Relaxed surfaces of Bi8Se9 (R-3m)

Miller indices refer to the conventional cell with roughly a = 4.2 Å, c = 102.7 Å. A slab's termination, or an adsorbate's site, needn't be the most stable one. Unless it was free, the lattice is the bulk crystal's, which may come from another functional.

A (0 1 -1 17) slab with H added as an adsorbate (48 Bi, 1 H and 54 Se atoms), relaxed in RPBE with the first 62 atoms held:
103
Lattice="8.3859 0 0 2.0965 39.3571 0 0 0 21.2358" pbc="T T F"
Se 4.193 1.674 5.834
Se 8.386 1.674 5.834
Se 2.096 13.188 5.835
Se 6.289 13.188 5.835
Bi 2.096 23.002 6.205
Bi 6.289 23.002 6.205
Se 4.193 24.889 6.203
Se 8.386 24.889 6.203
Bi 2.096 27.821 6.167
Bi 6.289 27.821 6.167
Bi 4.193 11.44 6.269
Bi 8.386 11.44 6.269
Bi 2.096 18.372 6.326
Bi 6.289 18.372 6.326
Se 4.193 20.646 6.328
Se 8.386 20.646 6.328
Bi 4.193 39.316 6.293
Bi 8.386 39.316 6.293
Bi 4.193 6.835 6.411
Bi 8.386 6.835 6.411
Se 2.096 8.928 6.357
Se 6.289 8.928 6.357
Se 4.193 16.454 6.386
Se 8.386 16.454 6.386
Bi 4.193 34.732 6.434
Bi 8.386 34.732 6.434
Se 2.096 4.834 6.528
Se 6.289 4.834 6.528
Se 2.096 32.688 6.525
Se 6.289 32.688 6.525
Se 2.096 36.777 6.461
Se 6.289 36.777 6.461
Bi 4.193 29.948 6.605
Bi 8.386 29.948 6.605
Se 4.193 11.319 9.126
Se 8.386 11.319 9.126
Se 2.096 22.812 9.075
Se 6.289 22.812 9.075
Se 4.193 39.186 9.179
Se 8.386 39.186 9.179
Bi 2.096 9.359 9.344
Bi 6.289 9.359 9.344
Bi 4.193 16.286 9.333
Bi 8.386 16.286 9.333
Se 2.096 18.58 9.32
Se 6.289 18.58 9.32
Bi 4.193 20.822 9.275
Bi 8.386 20.822 9.275
Bi 2.096 27.856 9.329
Bi 6.289 27.856 9.329
Bi 2.096 4.806 9.392
Bi 6.289 4.806 9.392
Se 4.193 7.083 9.368
Se 8.386 7.083 9.368
Bi 4.193 25.667 9.407
Bi 8.386 25.667 9.407
Se 4.193 34.942 9.416
Se 8.386 34.942 9.416
Bi 2.096 37.237 9.403
Bi 6.289 37.237 9.403
Bi 2.096 32.701 9.461
Bi 6.289 32.701 9.461
Se 2.097 14.332 9.632
Se 6.29 14.331 9.634
Se 4.193 30.629 9.563
Se 8.386 30.63 9.561
Se 4.203 2.817 9.754
Se 8.377 2.814 9.752
Bi 2.096 23.565 12.14
Bi 6.287 23.564 12.14
Se 6.287 9.367 12.236
Se 4.193 20.847 12.213
Se 8.386 20.847 12.213
Se 2.097 9.39 12.275
Se 4.194 16.752 12.277
Se 8.386 16.751 12.277
Bi 2.096 18.805 12.304
Bi 6.29 18.805 12.304
Se 2.095 5.291 12.414
Bi 4.153 7.437 12.36
Bi 8.423 7.438 12.359
Se 2.101 32.844 12.403
Se 6.286 32.843 12.403
Bi 4.193 35.115 12.42
Bi 8.387 35.108 12.42
Se 2.09 37.041 12.354
Se 6.296 37.04 12.355
Bi 4.305 2.955 12.546
Bi 8.273 2.953 12.539
Se 6.293 5.216 12.455
Bi 6.29 14.248 12.505
Bi 2.097 14.25 12.505
Se 2.097 28.596 12.519
Se 6.291 28.595 12.519
Bi 4.194 30.473 12.473
Bi 8.387 30.472 12.473
Bi 4.192 25.688 12.568
Bi 8.384 25.687 12.567
Se 2.099 0.954 12.937
Se 4.192 12.525 12.974
Se 8.388 12.524 12.974
Se 6.288 1.142 13.06
H 2.098 1.267 14.392

A (0 1 -1 17) slab with H added as an adsorbate (48 Bi, 1 H and 54 Se atoms), relaxed in RPBE with the first 62 atoms held:
103
Lattice="8.3859 0 0 2.0965 39.3571 0 0 0 21.2358" pbc="T T F"
Se 4.193 1.674 5.834
Se 8.386 1.674 5.834
Se 2.096 13.188 5.835
Se 6.289 13.188 5.835
Bi 2.096 23.002 6.205
Bi 6.289 23.002 6.205
Se 4.193 24.889 6.203
Se 8.386 24.889 6.203
Bi 2.096 27.821 6.167
Bi 6.289 27.821 6.167
Bi 4.193 11.44 6.269
Bi 8.386 11.44 6.269
Bi 2.096 18.372 6.326
Bi 6.289 18.372 6.326
Se 4.193 20.646 6.328
Se 8.386 20.646 6.328
Bi 4.193 39.316 6.293
Bi 8.386 39.316 6.293
Bi 4.193 6.835 6.411
Bi 8.386 6.835 6.411
Se 2.096 8.928 6.357
Se 6.289 8.928 6.357
Se 4.193 16.454 6.386
Se 8.386 16.454 6.386
Bi 4.193 34.732 6.434
Bi 8.386 34.732 6.434
Se 2.096 4.834 6.528
Se 6.289 4.834 6.528
Se 2.096 32.688 6.525
Se 6.289 32.688 6.525
Se 2.096 36.777 6.461
Se 6.289 36.777 6.461
Bi 4.193 29.948 6.605
Bi 8.386 29.948 6.605
Se 4.193 11.319 9.126
Se 8.386 11.319 9.126
Se 2.096 22.812 9.075
Se 6.289 22.812 9.075
Se 4.193 39.186 9.179
Se 8.386 39.186 9.179
Bi 2.096 9.359 9.344
Bi 6.289 9.359 9.344
Bi 4.193 16.286 9.333
Bi 8.386 16.286 9.333
Se 2.096 18.58 9.32
Se 6.289 18.58 9.32
Bi 4.193 20.822 9.275
Bi 8.386 20.822 9.275
Bi 2.096 27.856 9.329
Bi 6.289 27.856 9.329
Bi 2.096 4.806 9.392
Bi 6.289 4.806 9.392
Se 4.193 7.083 9.368
Se 8.386 7.083 9.368
Bi 4.193 25.667 9.407
Bi 8.386 25.667 9.407
Se 4.193 34.942 9.416
Se 8.386 34.942 9.416
Bi 2.096 37.237 9.403
Bi 6.289 37.237 9.403
Bi 2.096 32.701 9.461
Bi 6.289 32.701 9.461
Se 2.097 14.331 9.633
Se 6.29 14.332 9.631
Se 4.193 30.632 9.565
Se 8.386 30.632 9.566
Se 4.185 2.818 9.765
Se 8.394 2.818 9.764
H 6.288 0.49 11.855
Bi 2.096 23.564 12.142
Bi 6.289 23.564 12.142
Se 2.097 9.377 12.237
Se 4.193 20.845 12.214
Se 8.385 20.845 12.214
Se 6.289 9.402 12.273
Se 4.193 16.751 12.277
Se 8.387 16.751 12.277
Bi 2.097 18.803 12.303
Bi 6.29 18.804 12.303
Se 6.29 5.307 12.412
Bi 4.23 7.449 12.358
Bi 8.349 7.449 12.357
Se 2.097 32.856 12.405
Se 6.288 32.855 12.405
Bi 4.193 35.111 12.419
Bi 8.386 35.122 12.421
Se 2.098 37.049 12.354
Se 6.288 37.049 12.354
Se 2.096 5.235 12.456
Bi 2.097 14.243 12.505
Bi 6.29 14.245 12.504
Se 2.096 28.603 12.524
Se 6.289 28.602 12.523
Bi 4.193 30.478 12.477
Bi 8.386 30.476 12.477
Bi 4.076 2.973 12.56
Bi 8.501 2.972 12.559
Bi 4.192 25.686 12.568
Bi 8.386 25.686 12.568
Se 4.195 12.523 12.973
Se 8.386 12.523 12.972
Se 2.097 1.154 13.074
Se 6.289 1.042 13.23

A (0 1 -1 17) slab with H added as an adsorbate (48 Bi, 1 H and 54 Se atoms), relaxed in RPBE with the first 62 atoms held:
103
Lattice="8.3859 0 0 2.0965 39.3571 0 0 0 21.2358" pbc="T T F"
Se 4.193 1.674 5.834
Se 8.386 1.674 5.834
Se 2.096 13.188 5.835
Se 6.289 13.188 5.835
Bi 2.096 23.002 6.205
Bi 6.289 23.002 6.205
Se 4.193 24.889 6.203
Se 8.386 24.889 6.203
Bi 2.096 27.821 6.167
Bi 6.289 27.821 6.167
Bi 4.193 11.44 6.269
Bi 8.386 11.44 6.269
Bi 2.096 18.372 6.326
Bi 6.289 18.372 6.326
Se 4.193 20.646 6.328
Se 8.386 20.646 6.328
Bi 4.193 39.316 6.293
Bi 8.386 39.316 6.293
Bi 4.193 6.835 6.411
Bi 8.386 6.835 6.411
Se 2.096 8.928 6.357
Se 6.289 8.928 6.357
Se 4.193 16.454 6.386
Se 8.386 16.454 6.386
Bi 4.193 34.732 6.434
Bi 8.386 34.732 6.434
Se 2.096 4.834 6.528
Se 6.289 4.834 6.528
Se 2.096 32.688 6.525
Se 6.289 32.688 6.525
Se 2.096 36.777 6.461
Se 6.289 36.777 6.461
Bi 4.193 29.948 6.605
Bi 8.386 29.948 6.605
Se 4.193 11.319 9.126
Se 8.386 11.319 9.126
Se 2.096 22.812 9.075
Se 6.289 22.812 9.075
Se 4.193 39.186 9.179
Se 8.386 39.186 9.179
Bi 2.096 9.359 9.344
Bi 6.289 9.359 9.344
Bi 4.193 16.286 9.333
Bi 8.386 16.286 9.333
Se 2.096 18.58 9.32
Se 6.289 18.58 9.32
Bi 4.193 20.822 9.275
Bi 8.386 20.822 9.275
Bi 2.096 27.856 9.329
Bi 6.289 27.856 9.329
Bi 2.096 4.806 9.392
Bi 6.289 4.806 9.392
Se 4.193 7.083 9.368
Se 8.386 7.083 9.368
Bi 4.193 25.667 9.407
Bi 8.386 25.667 9.407
Se 4.193 34.942 9.416
Se 8.386 34.942 9.416
Bi 2.096 37.237 9.403
Bi 6.289 37.237 9.403
Bi 2.096 32.701 9.461
Bi 6.289 32.701 9.461
Se 2.097 14.337 9.627
Se 6.29 14.338 9.63
Se 4.194 30.634 9.568
Se 8.385 30.634 9.568
Se 4.193 2.835 9.702
Se 8.386 2.835 9.702
Bi 6.29 23.666 12.108
Se 2.096 9.356 12.203
Se 6.289 9.356 12.202
Se 4.2 20.87 12.187
Se 8.38 20.87 12.187
Bi 4.193 7.349 12.324
Bi 8.386 7.349 12.324
Se 4.19 16.777 12.268
Se 8.39 16.777 12.268
Bi 2.097 18.817 12.288
Bi 6.289 18.838 12.295
Se 2.097 37.075 12.347
Se 6.29 37.074 12.347
Se 2.097 5.265 12.378
Se 6.289 5.265 12.378
Se 2.096 32.879 12.393
Se 6.289 32.876 12.391
Bi 4.193 35.154 12.413
Bi 8.387 35.154 12.413
Bi 4.193 2.753 12.548
Bi 8.386 2.753 12.548
Bi 2.097 14.248 12.506
Bi 6.29 14.246 12.509
Bi 4.214 25.823 12.544
Bi 8.365 25.823 12.545
Se 2.097 28.644 12.52
Bi 4.194 30.519 12.474
Bi 8.387 30.519 12.474
Se 6.29 28.653 12.567
Se 2.097 1.002 12.972
Se 6.29 1.002 12.972
Se 4.194 12.529 12.964
Se 8.385 12.529 12.964
Bi 2.097 23.657 13.045
H 2.097 24.154 14.821

A (0 1 -1 17) slab with C added as an adsorbate (48 Bi, 1 C and 54 Se atoms), relaxed in RPBE with the first 62 atoms held:
103
Lattice="8.3859 0 0 2.0965 39.3571 0 0 0 21.2358" pbc="T T F"
Se 4.193 1.674 5.834
Se 8.386 1.674 5.834
Se 2.096 13.188 5.835
Se 6.289 13.188 5.835
Bi 2.096 23.002 6.205
Bi 6.289 23.002 6.205
Se 4.193 24.889 6.203
Se 8.386 24.889 6.203
Bi 2.096 27.821 6.167
Bi 6.289 27.821 6.167
Bi 4.193 11.44 6.269
Bi 8.386 11.44 6.269
Bi 2.096 18.372 6.326
Bi 6.289 18.372 6.326
Se 4.193 20.646 6.328
Se 8.386 20.646 6.328
Bi 4.193 39.316 6.293
Bi 8.386 39.316 6.293
Bi 4.193 6.835 6.411
Bi 8.386 6.835 6.411
Se 2.096 8.928 6.357
Se 6.289 8.928 6.357
Se 4.193 16.454 6.386
Se 8.386 16.454 6.386
Bi 4.193 34.732 6.434
Bi 8.386 34.732 6.434
Se 2.096 4.834 6.528
Se 6.289 4.834 6.528
Se 2.096 32.688 6.525
Se 6.289 32.688 6.525
Se 2.096 36.777 6.461
Se 6.289 36.777 6.461
Bi 4.193 29.948 6.605
Bi 8.386 29.948 6.605
Se 4.193 11.319 9.126
Se 8.386 11.319 9.126
Se 2.096 22.812 9.075
Se 6.289 22.812 9.075
Se 4.193 39.186 9.179
Se 8.386 39.186 9.179
Bi 2.096 9.359 9.344
Bi 6.289 9.359 9.344
Bi 4.193 16.286 9.333
Bi 8.386 16.286 9.333
Se 2.096 18.58 9.32
Se 6.289 18.58 9.32
Bi 4.193 20.822 9.275
Bi 8.386 20.822 9.275
Bi 2.096 27.856 9.329
Bi 6.289 27.856 9.329
Bi 2.096 4.806 9.392
Bi 6.289 4.806 9.392
Se 4.193 7.083 9.368
Se 8.386 7.083 9.368
Bi 4.193 25.667 9.407
Bi 8.386 25.667 9.407
Se 4.193 34.942 9.416
Se 8.386 34.942 9.416
Bi 2.096 37.237 9.403
Bi 6.289 37.237 9.403
Bi 2.096 32.701 9.461
Bi 6.289 32.701 9.461
Se 4.193 30.63 9.567
Se 8.385 30.63 9.567
Se 4.193 2.835 9.705
Se 8.386 2.835 9.705
Se 2.097 14.345 9.695
Se 6.29 14.341 9.677
Bi 6.287 23.645 12.093
Se 2.097 9.362 12.204
Se 6.289 9.362 12.204
Bi 4.193 7.352 12.326
Bi 8.386 7.35 12.325
Bi 2.096 18.807 12.306
Se 4.168 20.985 12.313
Se 8.411 20.987 12.314
Se 2.096 5.271 12.382
Se 6.29 5.272 12.382
Se 4.215 16.847 12.352
Se 8.364 16.846 12.352
Se 2.097 32.862 12.401
Se 6.289 32.856 12.397
Bi 4.191 35.142 12.416
Bi 8.387 35.143 12.416
Se 2.096 37.064 12.352
Se 6.289 37.064 12.351
Bi 6.29 14.269 12.546
Bi 6.289 18.775 12.476
Se 2.096 28.621 12.532
Bi 4.202 30.493 12.47
Bi 8.375 30.492 12.471
Bi 4.194 2.756 12.552
Bi 8.387 2.757 12.551
Bi 2.096 14.264 12.565
Bi 4.006 25.672 12.606
Bi 8.571 25.671 12.603
Se 6.289 28.613 12.565
C 2.096 24.452 12.754
Se 2.097 1.007 12.978
Se 6.29 1.007 12.978
Se 4.191 12.561 13.009
Se 8.388 12.56 13.009
Bi 2.097 22.51 13.659

A (0 1 -1 17) slab with C added as an adsorbate (48 Bi, 1 C and 54 Se atoms), relaxed in RPBE with the first 62 atoms held:
103
Lattice="8.3859 0 0 2.0965 39.3571 0 0 0 21.2358" pbc="T T F"
Se 4.193 1.674 5.834
Se 8.386 1.674 5.834
Se 2.096 13.188 5.835
Se 6.289 13.188 5.835
Bi 2.096 23.002 6.205
Bi 6.289 23.002 6.205
Se 4.193 24.889 6.203
Se 8.386 24.889 6.203
Bi 2.096 27.821 6.167
Bi 6.289 27.821 6.167
Bi 4.193 11.44 6.269
Bi 8.386 11.44 6.269
Bi 2.096 18.372 6.326
Bi 6.289 18.372 6.326
Se 4.193 20.646 6.328
Se 8.386 20.646 6.328
Bi 4.193 39.316 6.293
Bi 8.386 39.316 6.293
Bi 4.193 6.835 6.411
Bi 8.386 6.835 6.411
Se 2.096 8.928 6.357
Se 6.289 8.928 6.357
Se 4.193 16.454 6.386
Se 8.386 16.454 6.386
Bi 4.193 34.732 6.434
Bi 8.386 34.732 6.434
Se 2.096 4.834 6.528
Se 6.289 4.834 6.528
Se 2.096 32.688 6.525
Se 6.289 32.688 6.525
Se 2.096 36.777 6.461
Se 6.289 36.777 6.461
Bi 4.193 29.948 6.605
Bi 8.386 29.948 6.605
Se 4.193 11.319 9.126
Se 8.386 11.319 9.126
Se 2.096 22.812 9.075
Se 6.289 22.812 9.075
Se 4.193 39.186 9.179
Se 8.386 39.186 9.179
Bi 2.096 9.359 9.344
Bi 6.289 9.359 9.344
Bi 4.193 16.286 9.333
Bi 8.386 16.286 9.333
Se 2.096 18.58 9.32
Se 6.289 18.58 9.32
Bi 4.193 20.822 9.275
Bi 8.386 20.822 9.275
Bi 2.096 27.856 9.329
Bi 6.289 27.856 9.329
Bi 2.096 4.806 9.392
Bi 6.289 4.806 9.392
Se 4.193 7.083 9.368
Se 8.386 7.083 9.368
Bi 4.193 25.667 9.407
Bi 8.386 25.667 9.407
Se 4.193 34.942 9.416
Se 8.386 34.942 9.416
Bi 2.096 37.237 9.403
Bi 6.289 37.237 9.403
Bi 2.096 32.701 9.461
Bi 6.289 32.701 9.461
Se 2.098 14.328 9.638
Se 6.288 14.328 9.638
Se 4.193 30.631 9.564
Se 8.386 30.631 9.564
Se 4.193 2.849 9.802
Se 8.386 2.846 9.852
Bi 2.095 23.575 12.143
Bi 6.289 23.576 12.143
Se 4.193 20.851 12.218
Se 8.386 20.85 12.217
Se 4.193 16.749 12.275
Se 8.386 16.762 12.282
Bi 2.1 18.817 12.305
Bi 6.287 18.817 12.305
Bi 8.388 7.544 12.413
Se 2.553 9.436 12.411
Se 5.834 9.436 12.41
Se 2.097 32.851 12.401
Se 6.29 32.851 12.402
Bi 4.193 35.125 12.42
Bi 8.385 35.125 12.42
Se 2.096 37.053 12.353
Se 6.289 37.052 12.353
Bi 2.077 14.272 12.51
Bi 6.309 14.272 12.51
Se 2.096 28.604 12.517
Se 6.289 28.604 12.517
Bi 4.192 30.483 12.474
Bi 8.385 30.483 12.474
Bi 4.193 2.775 12.638
Se 2.007 5.452 12.627
Se 6.38 5.452 12.624
Bi 4.191 25.696 12.571
Bi 8.385 25.696 12.571
Bi 8.386 2.796 12.693
C 4.194 8.576 12.706
Se 8.386 12.505 12.986
Se 2.111 1.074 13.106
Se 6.276 1.074 13.106
Se 4.193 12.623 13.094
Bi 4.194 6.621 13.825

A (0 1 -1 17) slab (48 Bi and 54 Se atoms), relaxed in RPBE with the first 62 atoms held:
102
Lattice="8.3859 0 0 2.0965 39.3571 0 0 0 21.2358" pbc="T T F"
Se 4.193 1.674 5.834
Se 8.386 1.674 5.834
Se 2.096 13.188 5.835
Se 6.289 13.188 5.835
Bi 2.096 23.002 6.205
Bi 6.289 23.002 6.205
Se 4.193 24.889 6.203
Se 8.386 24.889 6.203
Bi 2.096 27.821 6.167
Bi 6.289 27.821 6.167
Bi 4.193 11.44 6.269
Bi 8.386 11.44 6.269
Bi 2.096 18.372 6.326
Bi 6.289 18.372 6.326
Se 4.193 20.646 6.328
Se 8.386 20.646 6.328
Bi 4.193 39.316 6.293
Bi 8.386 39.316 6.293
Bi 4.193 6.835 6.411
Bi 8.386 6.835 6.411
Se 2.096 8.928 6.357
Se 6.289 8.928 6.357
Se 4.193 16.454 6.386
Se 8.386 16.454 6.386
Bi 4.193 34.732 6.434
Bi 8.386 34.732 6.434
Se 2.096 4.834 6.528
Se 6.289 4.834 6.528
Se 2.096 32.688 6.525
Se 6.289 32.688 6.525
Se 2.096 36.777 6.461
Se 6.289 36.777 6.461
Bi 4.193 29.948 6.605
Bi 8.386 29.948 6.605
Se 4.193 11.319 9.126
Se 8.386 11.319 9.126
Se 2.096 22.812 9.075
Se 6.289 22.812 9.075
Se 4.193 39.186 9.179
Se 8.386 39.186 9.179
Bi 2.096 9.359 9.344
Bi 6.289 9.359 9.344
Bi 4.193 16.286 9.333
Bi 8.386 16.286 9.333
Se 2.096 18.58 9.32
Se 6.289 18.58 9.32
Bi 4.193 20.822 9.275
Bi 8.386 20.822 9.275
Bi 2.096 27.856 9.329
Bi 6.289 27.856 9.329
Bi 2.096 4.806 9.392
Bi 6.289 4.806 9.392
Se 4.193 7.083 9.368
Se 8.386 7.083 9.368
Bi 4.193 25.667 9.407
Bi 8.386 25.667 9.407
Se 4.193 34.942 9.416
Se 8.386 34.942 9.416
Bi 2.096 37.237 9.403
Bi 6.289 37.237 9.403
Bi 2.096 32.701 9.461
Bi 6.289 32.701 9.461
Se 6.29 14.337 9.642
Se 4.195 30.626 9.56
Se 8.384 30.626 9.56
Se 4.193 2.835 9.703
Se 8.386 2.834 9.704
Se 2.097 14.344 9.656
Bi 6.292 23.519 12.097
Se 2.096 9.357 12.202
Se 6.289 9.357 12.202
Se 4.146 20.926 12.196
Se 8.432 20.923 12.197
Bi 4.193 7.35 12.325
Bi 8.386 7.349 12.325
Se 4.213 16.812 12.292
Se 8.366 16.812 12.292
Bi 6.291 18.829 12.314
Bi 2.097 18.855 12.296
Se 6.29 37.054 12.35
Se 2.096 5.266 12.38
Se 6.289 5.266 12.38
Se 6.29 32.847 12.393
Se 2.097 32.852 12.396
Bi 4.192 35.132 12.415
Bi 8.387 35.133 12.415
Se 2.097 37.054 12.352
Bi 4.193 2.753 12.55
Bi 8.386 2.753 12.55
Bi 2.097 14.268 12.534
Bi 6.29 14.275 12.517
Bi 4.155 25.596 12.539
Bi 8.432 25.593 12.538
Se 2.097 28.601 12.513
Bi 4.197 30.474 12.468
Bi 8.384 30.473 12.468
Se 6.29 28.598 12.557
Se 2.097 1.001 12.974
Se 6.29 1.002 12.975
Se 4.19 12.556 12.985
Se 8.389 12.557 12.984
Bi 2.102 23.478 13.107
